Relaxed point defects in ZrMgCu2O4 (Pbcm)

Each is one defect in a periodic cell, named by the atoms that it adds and removes. Nearby atoms may have rearranged, and its site needn't be the most stable one. Unless it was free, the lattice is the bulk crystal's, which may come from another functional.

One O vacancy (Cu32Mg16O63Zr16, charge +2), loosely relaxed in r2SCAN:
127
Lattice="-12.767 0 0 -6.3835 -11.0567 0 -6.3835 0 11.401" pbc="T T T"
Zr -11.871 -9.702 0.028
Mg -8.808 -9.667 0.003
Zr -7.307 -6.903 0.035
Mg -15.182 -4.164 0.042
Mg -3.964 -1.385 0.014
Zr -18.265 -9.677 0.127
Zr -7.295 -1.431 0.092
Zr -11.835 -4.07 0.206
O -16.68 -10.622 1.012
O -13.623 -10.554 1.014
O -10.385 -10.604 1.044
O -7.177 -10.616 1.013
O -8.816 -7.868 1.03
O -12.082 -7.765 0.974
O -5.567 -7.769 1.018
O -13.542 -5.204 0.978
O -3.999 -5.122 0.986
O -7.162 -5.043 1.017
O -8.831 -2.357 1.043
O -5.581 -2.297 1.026
O -2.357 -2.307 1.001
O -11.998 -2.203 1.028
O -10.325 -5.133 1.052
Cu -16.712 -10.663 2.845
Cu -13.629 -10.508 2.846
Cu -18.441 -7.769 2.847
Cu -11.972 -7.762 2.816
Cu -13.571 -5.271 2.818
Cu -16.804 -5.066 2.814
Cu -15.178 -2.297 2.828
Cu -19.928 -10.606 2.851
Cu -10.358 -10.61 2.869
Cu -8.818 -7.865 2.86
Cu -10.33 -5.137 2.873
Cu -7.157 -5.044 2.852
Cu -8.819 -2.338 2.871
Cu -5.578 -2.321 2.859
Cu -11.975 -2.175 2.857
Cu -14.332 -8.063 3.036
O -16.763 -5.069 4.636
O -13.556 -5.092 4.646
O -19.934 -10.583 4.685
O -16.76 -10.61 4.672
O -13.558 -10.571 4.676
O -10.374 -10.596 4.688
O -8.814 -7.858 4.683
O -18.385 -7.833 4.67
O -15.165 -7.847 4.676
O -11.985 -7.831 4.662
O -10.343 -5.103 4.688
O -7.188 -5.043 4.685
O -15.178 -2.314 4.655
O -11.984 -2.274 4.678
O -8.795 -2.321 4.691
O -5.612 -2.278 4.685
Mg -16.74 -6.908 5.64
Zr -11.87 -4.139 5.647
Zr -18.251 -9.678 5.72
Mg -15.195 -9.667 5.712
Zr -11.856 -9.67 5.735
Mg -8.802 -9.669 5.712
Mg -10.358 -6.911 5.722
Zr -7.296 -6.905 5.672
Zr -18.247 -4.135 5.691
Mg -15.194 -4.14 5.662
Mg -8.803 -4.145 5.739
Mg -16.745 -1.378 5.694
Zr -13.686 -1.382 5.708
Mg -10.363 -1.378 5.717
Zr -7.3 -1.377 5.715
Zr -13.687 -6.895 5.778
O -13.547 -8.76 6.745
O -19.945 -8.749 6.735
O -16.754 -8.714 6.727
O -18.36 -6.006 6.674
O -11.983 -5.99 6.699
O -15.207 -5.942 6.711
O -13.556 -3.253 6.695
O -16.754 -3.205 6.731
O -10.392 -3.216 6.727
O -7.167 -3.226 6.741
O -11.998 -0.469 6.74
O -5.611 -0.469 6.725
O -15.191 -0.435 6.709
O -8.801 -0.428 6.726
O -10.377 -8.725 6.784
O -8.779 -5.985 6.754
Cu -15.19 -5.952 8.538
Cu -12.055 -5.976 8.517
Cu -18.252 -5.947 8.486
Cu -13.55 -3.231 8.534
Cu -15.158 -0.523 8.519
Cu -8.793 -0.421 8.546
Cu -13.535 -8.756 8.581
Cu -20.05 -8.731 8.566
Cu -16.769 -8.684 8.553
Cu -10.299 -8.675 8.621
Cu -8.798 -6.074 8.573
Cu -16.769 -3.222 8.564
Cu -10.389 -3.191 8.552
Cu -7.121 -3.234 8.576
Cu -12.035 -0.501 8.575
Cu -5.625 -0.48 8.556
O -12.056 -5.967 10.34
O -18.216 -5.882 10.311
O -15.148 -0.575 10.338
O -20.047 -8.761 10.425
O -13.517 -8.759 10.417
O -16.816 -8.708 10.385
O -21.595 -6.055 10.422
O -15.155 -5.981 10.369
O -19.893 -3.303 10.417
O -16.803 -3.242 10.405
O -13.561 -3.217 10.38
O -10.338 -3.206 10.381
O -12.026 -0.458 10.415
O -18.343 -0.417 10.386
O -8.84 -0.397 10.372
O -23.065 -8.699 10.484
Zr -19.815 -6.796 11.015
Mg -21.583 -9.858 11.196
Mg -10.497 -6.833 11.235
Zr -7.302 -1.38 11.26
Mg -16.699 -6.902 11.398
Mg -15.184 -4.159 11.365
Zr -11.875 -4.125 11.362
Mg -16.74 -1.392 11.366

One O vacancy (Cu32Mg16O63Zr16, charge +1, atomic moments summing to 0.5 μB), loosely relaxed in r2SCAN:
127
Lattice="-12.767 0 0 -6.3835 -11.0567 0 -6.3835 0 11.401" pbc="T T T"
Zr -11.851 -9.7 0.04
Mg -8.795 -9.673 0.001
Mg -10.325 -6.916 0.01
Zr -7.302 -6.908 0.009
Mg -15.177 -4.152 0.032
Mg -3.958 -1.385 0.008
Zr -18.25 -9.676 0.098
Zr -7.28 -1.414 0.063
Zr -11.833 -4.093 0.154
O -16.693 -10.634 1.02
O -13.581 -10.583 1.016
O -10.361 -10.62 1.046
O -7.166 -10.608 1.015
O -8.788 -7.869 1.03
O -11.987 -7.802 0.994
O -5.581 -7.785 1.028
O -13.548 -5.09 0.996
O -10.323 -5.117 1.047
O -7.156 -5.053 1.01
O -3.999 -5.096 1.003
O -8.809 -2.354 1.026
O -5.58 -2.309 1.017
O -2.36 -2.3 1.002
O -11.986 -2.228 1.023
Cu -14.798 -7.751 2.732
Cu -13.616 -10.411 2.847
Cu -12.149 -7.814 2.832
Cu -13.628 -5.239 2.827
Cu -16.745 -5.118 2.829
Cu -7.168 -5.052 2.849
Cu -15.177 -2.291 2.829
Cu -5.569 -2.329 2.849
Cu -19.94 -10.587 2.853
Cu -16.721 -10.639 2.85
Cu -10.339 -10.629 2.874
Cu -8.761 -7.871 2.862
Cu -18.41 -7.784 2.861
Cu -10.313 -5.093 2.872
Cu -8.822 -2.371 2.853
Cu -11.965 -2.212 2.855
O -15.167 -7.851 4.606
O -19.933 -10.572 4.688
O -16.766 -10.61 4.676
O -13.553 -10.56 4.679
O -10.377 -10.596 4.696
O -8.801 -7.858 4.689
O -18.38 -7.83 4.689
O -11.991 -7.844 4.672
O -16.76 -5.086 4.654
O -13.557 -5.06 4.655
O -10.353 -5.093 4.691
O -7.18 -5.055 4.687
O -15.185 -2.319 4.656
O -11.982 -2.288 4.68
O -8.802 -2.333 4.676
O -5.602 -2.293 4.677
Zr -18.249 -9.674 5.738
Mg -15.188 -9.662 5.68
Mg -8.804 -9.669 5.72
Mg -16.735 -6.914 5.662
Zr -13.696 -6.919 5.665
Mg -10.361 -6.913 5.712
Zr -7.296 -6.91 5.697
Zr -11.868 -4.15 5.694
Zr -18.247 -4.143 5.705
Mg -15.19 -4.147 5.683
Mg -8.803 -4.146 5.731
Mg -16.745 -1.379 5.696
Zr -13.683 -1.382 5.677
Mg -10.361 -1.382 5.707
Zr -7.3 -1.372 5.668
Zr -11.863 -9.667 5.752
O -16.734 -8.716 6.721
O -13.566 -8.749 6.729
O -18.366 -6.001 6.71
O -15.18 -5.972 6.704
O -11.995 -6.006 6.695
O -16.747 -3.207 6.726
O -13.561 -3.239 6.7
O -10.378 -3.205 6.731
O -7.169 -3.22 6.721
O -11.997 -0.476 6.733
O -5.617 -0.481 6.719
O -15.178 -0.442 6.71
O -8.792 -0.435 6.709
O -19.942 -8.755 6.754
O -10.371 -8.722 6.786
O -8.785 -5.982 6.762
Cu -16.735 -8.704 8.55
Cu -18.334 -5.994 8.536
Cu -15.185 -5.972 8.531
Cu -12.025 -6.006 8.519
Cu -13.546 -3.239 8.535
Cu -15.156 -0.488 8.526
Cu -5.623 -0.486 8.55
Cu -8.788 -0.419 8.532
Cu -13.548 -8.763 8.564
Cu -20.034 -8.716 8.59
Cu -10.291 -8.671 8.625
Cu -8.786 -6.083 8.589
Cu -16.759 -3.214 8.556
Cu -10.382 -3.184 8.553
Cu -7.122 -3.218 8.556
Cu -12.005 -0.505 8.567
O -12.018 -5.992 10.348
O -15.147 -0.527 10.349
O -20.018 -8.763 10.446
O -13.512 -8.768 10.401
O -16.778 -8.733 10.38
O -21.59 -6.049 10.438
O -18.308 -5.953 10.374
O -15.168 -5.984 10.364
O -19.894 -3.273 10.393
O -16.781 -3.235 10.388
O -13.556 -3.229 10.375
O -10.331 -3.205 10.379
O -11.997 -0.468 10.404
O -18.336 -0.428 10.381
O -8.817 -0.407 10.36
O -23.061 -8.704 10.484
Zr -19.906 -6.848 11.23
Mg -21.56 -9.813 11.291
Mg -10.454 -6.851 11.321
Zr -7.29 -1.376 11.284
Mg -15.179 -4.159 11.371
Zr -11.867 -4.137 11.353
Mg -16.728 -1.391 11.37

One Zr vacancy (Cu32Mg16O64Zr15, charge -4), loosely relaxed in r2SCAN:
127
Lattice="-12.767 0 0 -6.3835 -11.0567 0 -6.3835 0 11.401" pbc="T T T"
Mg -15.407 -9.676 0.001
Zr -11.88 -9.676 -0.001
Zr -5.505 -4.179 0.019
Mg -2.396 -4.086 0.002
Mg -3.935 -1.394 0.006
Mg -10.386 -1.315 0.004
Zr -0.786 -1.185 0.003
Zr -7.331 -1.367 0.068
O -13.504 -10.58 1.03
O -10.385 -10.625 1.016
O -11.992 -7.807 1.002
O -8.813 -7.839 1.044
O -13.524 -5.093 1.032
O -10.4 -5.099 1.027
O -7.17 -5.04 1.003
O -3.949 -5.046 1.017
O -8.758 -2.423 1.034
O -5.596 -2.298 1.038
O -2.371 -2.316 1.004
O -7.403 -10.632 1.122
O -15.131 -7.809 1.07
O -5.579 -7.552 1.114
O -11.983 -2.326 1.051
O -16.435 -10.84 1.164
Cu -10.281 -10.661 2.824
Cu -13.744 -10.629 2.844
Cu -8.806 -7.839 2.847
Cu -12.011 -7.725 2.821
Cu -16.765 -5.112 2.837
Cu -10.401 -5.125 2.842
Cu -7.139 -5.071 2.822
Cu -15.133 -2.293 2.816
Cu -16.597 -10.722 2.907
Cu -20.06 -10.613 2.902
Cu -15.159 -7.836 2.878
Cu -18.347 -7.682 2.892
Cu -13.507 -5.105 2.859
Cu -11.982 -2.272 2.861
Cu -8.777 -2.277 2.857
Cu -5.635 -2.302 2.861
O -10.324 -10.652 4.65
O -16.804 -10.581 4.734
O -13.6 -10.614 4.683
O -19.914 -10.55 4.73
O -18.344 -7.854 4.724
O -8.825 -7.869 4.671
O -15.161 -7.827 4.707
O -12.009 -7.779 4.654
O -16.753 -5.091 4.678
O -13.554 -5.076 4.702
O -10.358 -5.085 4.676
O -7.171 -5.034 4.664
O -15.19 -2.348 4.656
O -11.963 -2.283 4.688
O -8.769 -2.304 4.7
O -5.621 -2.293 4.697
Zr -11.866 -9.669 5.558
Zr -7.289 -6.916 5.603
Zr -13.683 -1.379 5.624
Mg -15.196 -9.669 5.677
Mg -8.812 -9.676 5.721
Mg -16.74 -6.905 5.701
Mg -10.357 -6.917 5.703
Zr -18.247 -4.145 5.702
Mg -15.181 -4.144 5.696
Zr -11.87 -4.141 5.685
Mg -8.797 -4.145 5.701
Mg -16.741 -1.388 5.695
Mg -10.358 -1.373 5.693
Zr -18.249 -9.671 5.838
Zr -13.677 -6.921 5.792
Zr -7.291 -1.377 5.787
O -13.528 -8.804 6.675
O -10.421 -8.763 6.664
O -19.983 -8.731 6.715
O -18.389 -5.998 6.7
O -11.958 -5.997 6.704
O -8.767 -5.99 6.694
O -15.191 -5.939 6.74
O -7.173 -3.255 6.735
O -16.751 -3.198 6.72
O -13.553 -3.224 6.698
O -10.366 -3.208 6.715
O -15.167 -0.459 6.693
O -12.008 -0.508 6.741
O -8.825 -0.424 6.723
O -5.58 -0.436 6.669
O -16.708 -8.695 6.751
Cu -13.669 -8.735 8.501
Cu -10.21 -8.625 8.492
Cu -18.398 -5.997 8.536
Cu -11.977 -6.017 8.533
Cu -8.774 -6.019 8.539
Cu -13.509 -3.19 8.54
Cu -10.401 -3.164 8.548
Cu -5.576 -0.611 8.503
Cu -15.158 -0.454 8.522
Cu -8.803 -0.449 8.547
Cu -20.119 -8.714 8.553
Cu -16.665 -8.687 8.576
Cu -15.13 -5.997 8.58
Cu -16.761 -3.178 8.56
Cu -7.137 -3.215 8.576
Cu -12.003 -0.566 8.575
O -22.808 -8.506 10.236
O -13.786 -8.713 10.279
O -11.981 -5.97 10.344
O -18.344 -0.746 10.281
O -15.129 -0.481 10.329
O -19.882 -8.766 10.367
O -16.77 -8.725 10.384
O -18.362 -5.998 10.358
O -15.135 -5.976 10.392
O -21.527 -5.868 10.363
O -19.939 -3.248 10.395
O -16.714 -3.244 10.381
O -13.525 -3.198 10.366
O -10.397 -3.192 10.365
O -11.989 -0.486 10.394
O -8.807 -0.453 10.351
Zr -20.101 -6.923 11.329
Mg -15.176 -9.674 11.399
Zr -13.555 -7.104 11.399
Mg -23.154 -6.976 11.395
Mg -16.703 -6.897 11.39
Mg -15.163 -4.206 11.395
Zr -18.275 -4.115 11.371

One Zr vacancy (Cu32Mg16O64Zr15, charge -3, atomic moments summing to 1 μB), loosely relaxed in r2SCAN:
127
Lattice="-12.767 0 0 -6.3835 -11.0567 0 -6.3835 0 11.401" pbc="T T T"
Mg -15.319 -9.675 0.002
Zr -7.179 -7.1 0.002
Mg -16.771 -6.975 0.029
Mg -8.784 -4.198 -0.001
Zr -5.501 -4.184 0.034
Zr -7.307 -1.385 0.031
Mg -3.936 -1.4 0.001
O -13.533 -10.582 1.017
O -10.397 -10.627 1.016
O -11.991 -7.814 1.015
O -13.526 -5.084 1.037
O -10.406 -5.086 1.028
O -3.939 -5.051 1.02
O -7.181 -5.03 1.002
O -8.774 -2.376 1.029
O -11.979 -2.321 1.038
O -5.596 -2.293 1.037
O -2.372 -2.321 0.995
O -16.473 -10.792 1.143
O -7.414 -10.646 1.125
O -15.133 -7.821 1.068
O -8.819 -7.84 1.051
O -5.585 -7.537 1.125
Cu -10.292 -10.652 2.827
Cu -13.644 -10.62 2.837
Cu -12.007 -7.738 2.838
Cu -16.759 -5.109 2.843
Cu -10.405 -5.12 2.845
Cu -7.14 -5.076 2.821
Cu -15.126 -2.294 2.811
Cu -12.003 -2.3 2.848
Cu -16.6 -10.71 2.882
Cu -20.094 -10.623 2.905
Cu -15.144 -7.823 2.88
Cu -8.806 -7.843 2.859
Cu -18.367 -7.647 2.902
Cu -13.507 -5.095 2.866
Cu -8.781 -2.281 2.852
Cu -5.629 -2.298 2.864
O -16.802 -10.579 4.703
O -13.589 -10.617 4.671
O -10.314 -10.647 4.654
O -19.909 -10.534 4.727
O -18.343 -7.857 4.727
O -8.832 -7.879 4.685
O -15.146 -7.82 4.707
O -12.004 -7.777 4.674
O -16.755 -5.094 4.68
O -13.555 -5.083 4.709
O -10.352 -5.09 4.679
O -7.176 -5.031 4.662
O -15.196 -2.351 4.65
O -11.959 -2.288 4.675
O -8.764 -2.295 4.69
O -5.625 -2.292 4.701
Zr -11.865 -9.675 5.553
Zr -7.287 -6.911 5.589
Zr -13.681 -1.375 5.595
Mg -15.191 -9.667 5.666
Mg -8.807 -9.68 5.733
Mg -16.736 -6.906 5.701
Mg -10.355 -6.915 5.711
Zr -18.246 -4.147 5.702
Mg -15.183 -4.146 5.697
Zr -11.869 -4.146 5.68
Mg -8.797 -4.146 5.701
Mg -16.737 -1.385 5.695
Mg -10.356 -1.376 5.686
Zr -18.25 -9.672 5.843
Zr -13.679 -6.915 5.821
Zr -7.287 -1.378 5.804
O -13.525 -8.816 6.674
O -10.418 -8.765 6.696
O -19.972 -8.729 6.726
O -16.699 -8.702 6.745
O -18.393 -6.001 6.698
O -11.955 -5.992 6.715
O -8.762 -5.998 6.706
O -15.202 -5.935 6.749
O -7.178 -3.259 6.734
O -16.753 -3.196 6.717
O -13.55 -3.212 6.686
O -10.364 -3.207 6.709
O -15.152 -0.467 6.696
O -12.001 -0.513 6.725
O -8.832 -0.415 6.711
O -5.578 -0.434 6.67
Cu -13.708 -8.726 8.495
Cu -10.21 -8.628 8.517
Cu -18.396 -6 8.535
Cu -11.997 -5.991 8.543
Cu -8.779 -6.017 8.544
Cu -13.507 -3.193 8.529
Cu -10.407 -3.169 8.543
Cu -5.601 -0.643 8.494
Cu -15.14 -0.47 8.524
Cu -8.803 -0.448 8.537
Cu -20.031 -8.722 8.561
Cu -16.677 -8.695 8.571
Cu -15.125 -5.995 8.587
Cu -16.76 -3.181 8.554
Cu -7.14 -3.213 8.574
Cu -12.002 -0.559 8.561
O -13.796 -8.702 10.275
O -22.851 -8.553 10.256
O -18.353 -0.756 10.272
O -15.131 -0.468 10.335
O -8.818 -0.451 10.345
O -19.915 -8.764 10.381
O -16.78 -8.722 10.382
O -18.363 -6.002 10.361
O -15.136 -5.972 10.403
O -11.977 -5.972 10.354
O -21.541 -5.915 10.367
O -19.951 -3.26 10.393
O -16.705 -3.237 10.376
O -13.526 -3.206 10.36
O -10.403 -3.204 10.362
O -11.988 -0.479 10.384
Zr -18.259 -9.675 11.399
Mg -15.172 -9.674 11.399
Zr -20.077 -6.905 11.369
Mg -16.703 -6.892 11.396
Zr -18.271 -4.108 11.356
Mg -8.784 -4.093 11.396
Mg -16.772 -1.313 11.372
Zr -7.181 -1.191 11.396

One interstitial O atom (Cu32Mg16O65Zr16, charge -2), loosely relaxed in r2SCAN:
129
Lattice="-12.767 0 0 -6.3835 -11.0567 0 -6.3835 0 11.401" pbc="T T T"
Zr -18.241 -9.679 0.028
Mg -15.168 -9.66 0.005
Zr -11.849 -9.659 0.038
Mg -8.771 -9.673 -0.001
Mg -16.718 -6.909 0.01
Zr -7.268 -6.894 0.042
Zr -7.273 -1.396 0.025
Zr -11.858 -4.141 0.622
O -16.718 -10.613 1.009
O -13.548 -10.584 1.013
O -10.342 -10.624 1.016
O -7.156 -10.591 0.997
O -8.778 -7.865 1.009
O -15.117 -7.827 1
O -12.008 -7.819 1.009
O -5.559 -7.791 1.013
O -10.156 -5.191 1.011
O -13.694 -5.132 1.002
O -7.116 -5.029 0.982
O -4.019 -5.044 0.995
O -8.768 -2.345 1.009
O -5.58 -2.323 0.996
O -2.398 -2.293 0.996
O -11.976 -2.073 1.001
Cu -19.819 -10.659 2.843
Cu -16.82 -10.681 2.842
Cu -10.376 -10.656 2.839
Cu -13.499 -10.526 2.84
Cu -12.068 -7.865 2.845
Cu -18.343 -7.774 2.843
Cu -15.08 -7.766 2.844
Cu -8.758 -7.723 2.842
Cu -13.893 -5.223 2.843
Cu -9.946 -5.244 2.842
Cu -16.666 -5.061 2.843
Cu -7.272 -5.055 2.843
O -11.905 -4.098 2.845
Cu -8.753 -2.401 2.839
Cu -15.214 -2.311 2.841
Cu -5.554 -2.313 2.847
Cu -11.965 -1.881 2.844
O -19.921 -10.585 4.689
O -16.718 -10.61 4.675
O -13.546 -10.58 4.667
O -10.342 -10.622 4.662
O -8.775 -7.863 4.675
O -18.323 -7.788 4.675
O -15.114 -7.826 4.688
O -12.005 -7.815 4.681
O -10.152 -5.19 4.674
O -13.694 -5.131 4.683
O -16.783 -5.042 4.691
O -7.113 -5.026 4.704
O -15.16 -2.292 4.687
O -8.765 -2.345 4.67
O -5.574 -2.321 4.697
O -11.973 -2.068 4.688
Zr -11.856 -4.14 5.057
Zr -11.846 -9.659 5.648
Zr -7.268 -6.89 5.644
Zr -18.238 -9.676 5.66
Mg -15.167 -9.659 5.679
Mg -8.774 -9.671 5.683
Mg -16.714 -6.905 5.678
Mg -10.33 -6.891 5.737
Mg -15.178 -4.135 5.707
Mg -16.719 -1.376 5.712
Mg -10.353 -1.392 5.747
Zr -7.273 -1.39 5.657
Zr -13.648 -6.871 5.836
Zr -18.23 -4.15 5.819
Mg -8.814 -4.15 5.784
Zr -13.646 -1.406 5.793
O -11.946 -5.899 6.585
O -13.471 -3.288 6.602
O -10.488 -3.272 6.569
O -13.53 -8.794 6.733
O -19.913 -8.743 6.694
O -16.735 -8.734 6.713
O -10.365 -8.728 6.716
O -15.239 -5.955 6.734
O -5.589 -0.462 6.68
O -15.175 -0.398 6.738
O -8.765 -0.449 6.708
O -18.373 -6.002 6.792
O -8.719 -5.998 6.754
O -16.725 -3.183 6.82
O -7.165 -3.201 6.785
O -11.971 -0.404 6.767
Cu -11.953 -5.836 8.438
Cu -13.377 -3.297 8.447
Cu -10.528 -3.29 8.414
Cu -19.933 -8.793 8.523
Cu -16.713 -8.732 8.54
Cu -10.33 -8.736 8.547
Cu -15.177 -5.989 8.534
Cu -8.756 -0.372 8.528
Cu -5.622 -0.435 8.504
Cu -13.548 -8.801 8.562
Cu -8.788 -5.993 8.555
Cu -18.34 -5.838 8.65
Cu -6.993 -3.296 8.636
Cu -15.143 -0.372 8.558
Cu -12.004 -0.44 8.584
Cu -16.909 -3.291 8.674
O -15.106 -6.002 10.335
O -11.989 -6.003 10.297
O -13.549 -3.203 10.299
O -10.344 -3.186 10.268
O -18.356 -0.407 10.322
O -8.792 -0.402 10.349
O -19.916 -8.794 10.352
O -23.119 -8.737 10.375
O -16.748 -8.731 10.37
O -13.529 -8.744 10.391
O -21.623 -5.959 10.356
O -15.148 -0.452 10.379
O -11.973 -0.464 10.408
O -18.332 -5.899 10.503
O -19.855 -3.292 10.482
O -16.871 -3.276 10.519
Zr -20.031 -6.877 11.253
Mg -15.197 -4.154 11.304
Zr -11.851 -4.149 11.271
Mg -16.74 -1.394 11.339
Zr -7.264 -1.412 11.294
Mg -16.717 -6.894 11.351
Mg -8.796 -4.136 11.378
Mg -10.34 -1.38 11.373

One interstitial O atom (Cu32Mg16O65Zr16, charge -1, atomic moments summing to 1 μB), loosely relaxed in r2SCAN:
129
Lattice="-12.767 0 0 -6.3835 -11.0567 0 -6.3835 0 11.401" pbc="T T T"
Zr -18.24 -9.682 0.019
Mg -15.168 -9.66 0.011
Zr -11.85 -9.656 0.033
Mg -8.776 -9.673 0.001
Mg -16.72 -6.905 0.015
Zr -7.267 -6.895 0.03
Zr -7.274 -1.389 0.024
Zr -11.852 -4.142 0.514
O -16.726 -10.617 1.014
O -13.548 -10.579 1.015
O -10.344 -10.618 1.018
O -7.154 -10.596 1.001
O -8.784 -7.856 1.017
O -15.113 -7.815 1.005
O -12.003 -7.809 1.005
O -5.567 -7.797 1.014
O -10.16 -5.19 1.006
O -13.673 -5.115 0.999
O -7.127 -5.03 0.997
O -4.013 -5.045 1.002
O -8.776 -2.345 1.011
O -5.579 -2.318 1
O -2.389 -2.293 0.998
O -11.986 -2.11 1
Cu -19.834 -10.67 2.844
Cu -16.817 -10.687 2.841
Cu -10.378 -10.645 2.839
Cu -13.496 -10.541 2.842
Cu -12.056 -7.869 2.842
Cu -18.346 -7.787 2.842
Cu -15.073 -7.753 2.842
Cu -8.782 -7.764 2.842
Cu -10.071 -5.212 2.841
Cu -16.67 -5.06 2.842
Cu -13.819 -5.139 2.844
Cu -7.219 -5.037 2.843
O -11.797 -4.175 2.842
Cu -8.74 -2.363 2.84
Cu -15.197 -2.311 2.842
Cu -5.568 -2.298 2.846
Cu -11.992 -1.974 2.845
O -19.921 -10.594 4.688
O -16.726 -10.617 4.668
O -13.55 -10.579 4.668
O -10.342 -10.618 4.662
O -8.782 -7.856 4.667
O -18.333 -7.795 4.671
O -15.113 -7.816 4.68
O -12.001 -7.805 4.679
O -10.158 -5.19 4.677
O -13.673 -5.113 4.689
O -16.779 -5.045 4.683
O -7.127 -5.03 4.688
O -15.154 -2.292 4.688
O -8.772 -2.345 4.67
O -5.58 -2.316 4.693
O -11.986 -2.11 4.689
Zr -11.849 -4.143 5.172
Zr -11.849 -9.655 5.646
Zr -18.238 -9.681 5.667
Mg -15.17 -9.659 5.674
Mg -8.779 -9.672 5.685
Mg -16.719 -6.904 5.672
Mg -10.329 -6.9 5.748
Zr -7.268 -6.893 5.657
Mg -15.179 -4.133 5.706
Mg -16.722 -1.373 5.706
Mg -10.354 -1.391 5.738
Zr -7.278 -1.388 5.668
Zr -13.652 -6.881 5.834
Zr -18.229 -4.144 5.801
Mg -8.8 -4.149 5.78
Zr -13.655 -1.397 5.801
O -11.946 -5.894 6.607
O -13.466 -3.288 6.622
O -10.478 -3.275 6.594
O -13.535 -8.789 6.734
O -19.921 -8.746 6.69
O -16.734 -8.733 6.705
O -10.368 -8.73 6.721
O -15.236 -5.952 6.728
O -5.594 -0.459 6.678
O -15.182 -0.399 6.741
O -8.773 -0.447 6.706
O -18.375 -6.001 6.773
O -8.724 -5.995 6.752
O -16.726 -3.182 6.8
O -7.166 -3.209 6.774
O -11.967 -0.418 6.763
Cu -10.508 -3.277 8.438
Cu -19.944 -8.795 8.521
Cu -16.71 -8.735 8.534
Cu -15.175 -5.984 8.531
Cu -11.956 -5.844 8.46
Cu -13.387 -3.29 8.466
Cu -8.764 -0.371 8.527
Cu -5.617 -0.442 8.504
Cu -13.557 -8.798 8.565
Cu -10.328 -8.737 8.553
Cu -8.787 -5.986 8.555
Cu -18.341 -5.845 8.627
Cu -16.893 -3.279 8.648
Cu -7.004 -3.293 8.622
Cu -15.149 -0.372 8.563
Cu -12.002 -0.449 8.583
O -15.108 -5.997 10.334
O -11.991 -6.001 10.314
O -13.549 -3.207 10.313
O -10.34 -3.183 10.286
O -18.352 -0.418 10.324
O -8.796 -0.401 10.348
O -19.919 -8.788 10.351
O -23.116 -8.735 10.383
O -16.748 -8.732 10.365
O -13.535 -8.746 10.396
O -21.619 -5.953 10.359
O -15.153 -0.45 10.384
O -11.977 -0.462 10.408
O -18.331 -5.894 10.481
O -19.85 -3.288 10.466
O -16.861 -3.277 10.492
Zr -20.035 -6.881 11.253
Mg -16.715 -6.901 11.338
Mg -15.183 -4.15 11.305
Zr -11.847 -4.143 11.284
Mg -16.741 -1.392 11.346
Zr -7.27 -1.399 11.289
Mg -8.794 -4.134 11.381
Mg -10.34 -1.375 11.381
